Relaxed crystal structures

V2IrC (P63/mmc), relaxed in r2SCAN:
{"group": "P6_3/mmc", "cell": {"a": 2.842, "c": 13.022}, "sites": [["V", "4f", "1/3", "2/3", 0.5873], ["Ir", "2c", "1/3", "2/3", 0.25], ["C", "2a", 0, 0, 0]]}

VIrSi (F-43m), relaxed in r2SCAN:
{"group": "F-43m", "cell": {"a": 5.712}, "sites": [["Si", "4a", 0, 0, 0], ["V", "4b", 0.5, 0.5, 0.5], ["Ir", "4c", 0.25, 0.25, 0.25]]}

VIr2Be (Fm-3m), relaxed in r2SCAN:
{"group": "Fm-3m", "cell": {"a": 5.849}, "sites": [["Be", "4a", 0, 0, 0], ["V", "4b", 0.5, 0.5, 0.5], ["Ir", "8c", 0.25, 0.25, 0.25]]}

VFeIrBe (F-43m), relaxed in r2SCAN:
{"group": "F-43m", "cell": {"a": 5.664}, "sites": [["Be", "4a", 0, 0, 0], ["V", "4b", 0.5, 0.5, 0.5], ["Ir", "4c", 0.25, 0.25, 0.25], ["Fe", "4d", 0.75, 0.75, 0.75]]}

V2Fe3IrBe2 (Pn-3m), relaxed in r2SCAN:
{"group": "Pn-3m", "origin": 1, "cell": {"a": 5.576}, "sites": [["Ir", "2a", 0, 0, 0], ["V", "4b", 0.25, 0.25, 0.25], ["Be", "4c", 0.75, 0.75, 0.75], ["Fe", "6d", 0, 0.5, 0.5]]}

VIrBe2 (F-43m), relaxed in r2SCAN:
{"group": "F-43m", "cell": {"a": 5.643}, "sites": [["Be", "4a", 0, 0, 0], ["V", "4b", 0.5, 0.5, 0.5], ["Ir", "4c", 0.25, 0.25, 0.25], ["Be", "4d", 0.75, 0.75, 0.75]]}

V4Fe3Ir4Be5 (P-43m), relaxed in r2SCAN:
{"group": "P-43m", "cell": {"a": 5.665}, "sites": [["Be", "1a", 0, 0, 0], ["Fe", "3c", 0, 0.5, 0.5], ["Ir", "1b", 0.5, 0.5, 0.5], ["Ir", "3d", 0.5, 0, 0], ["V", "4e", 0.251, 0.251, 0.251], ["Be", "4e", 0.7517, 0.7517, 0.7517]]}

V4Ir4Be2Ge3 (R3m), no spin, relaxed in r2SCAN:
{"group": "R3m", "cell": {"a": 4.052, "c": 40.351}, "sites": [["Be", "3a", 0, 0, 0.001], ["Ir", "3a", 0, 0, 0.0625], ["V", "3a", 0, 0, 0.1259], ["Ge", "3a", 0, 0, 0.2541], ["Ir", "3a", 0, 0, 0.3174], ["V", "3a", 0, 0, 0.3771], ["Ge", "3a", 0, 0, 0.5024], ["Ir", "3a", 0, 0, 0.5644], ["V", "3a", 0, 0, 0.6264], ["Be", "3a", 0, 0, 0.685], ["Ge", "3a", 0, 0, 0.7524], ["Ir", "3a", 0, 0, 0.8139], ["V", "3a", 0, 0, 0.8768]]}

V6Ir6Be2Ge5 (P3m1), no spin, relaxed in r2SCAN:
{"group": "P3m1", "cell": {"a": 4.067, "c": 20.152}, "sites": [["Be", "1a", 0, 0, 0.002], ["Be", "1b", "1/3", "2/3", 0.0372], ["V", "1c", "2/3", "1/3", 0.0879], ["Ir", "1a", 0, 0, 0.1254], ["Ge", "1b", "1/3", "2/3", 0.1711], ["V", "1a", 0, 0, 0.2518], ["Ir", "1b", "1/3", "2/3", 0.2944], ["Ge", "1c", "2/3", "1/3", 0.3373], ["V", "1b", "1/3", "2/3", 0.4198], ["Ir", "1c", "2/3", "1/3", 0.4616], ["Ge", "1a", 0, 0, 0.5046], ["V", "1c", "2/3", "1/3", 0.5872], ["Ir", "1a", 0, 0, 0.6289], ["Ge", "1b", "1/3", "2/3", 0.6719], ["V", "1a", 0, 0, 0.7544], ["Ir", "1b", "1/3", "2/3", 0.7962], ["Ge", "1c", "2/3", "1/3", 0.8417], ["V", "1b", "1/3", "2/3", 0.92], ["Ir", "1c", "2/3", "1/3", 0.9686]]}

V6Ir6Be2Ge5 (P3m1), relaxed in r2SCAN:
{"group": "P3m1", "cell": {"a": 4.067, "c": 20.152}, "sites": [["Be", "1a", 0, 0, 0.002], ["Be", "1b", "1/3", "2/3", 0.0372], ["V", "1c", "2/3", "1/3", 0.0879], ["Ir", "1a", 0, 0, 0.1254], ["Ge", "1b", "1/3", "2/3", 0.1711], ["V", "1a", 0, 0, 0.2518], ["Ir", "1b", "1/3", "2/3", 0.2944], ["Ge", "1c", "2/3", "1/3", 0.3373], ["V", "1b", "1/3", "2/3", 0.4198], ["Ir", "1c", "2/3", "1/3", 0.4616], ["Ge", "1a", 0, 0, 0.5046], ["V", "1c", "2/3", "1/3", 0.5872], ["Ir", "1a", 0, 0, 0.6289], ["Ge", "1b", "1/3", "2/3", 0.6719], ["V", "1a", 0, 0, 0.7544], ["Ir", "1b", "1/3", "2/3", 0.7962], ["Ge", "1c", "2/3", "1/3", 0.8417], ["V", "1b", "1/3", "2/3", 0.92], ["Ir", "1c", "2/3", "1/3", 0.9686]]}
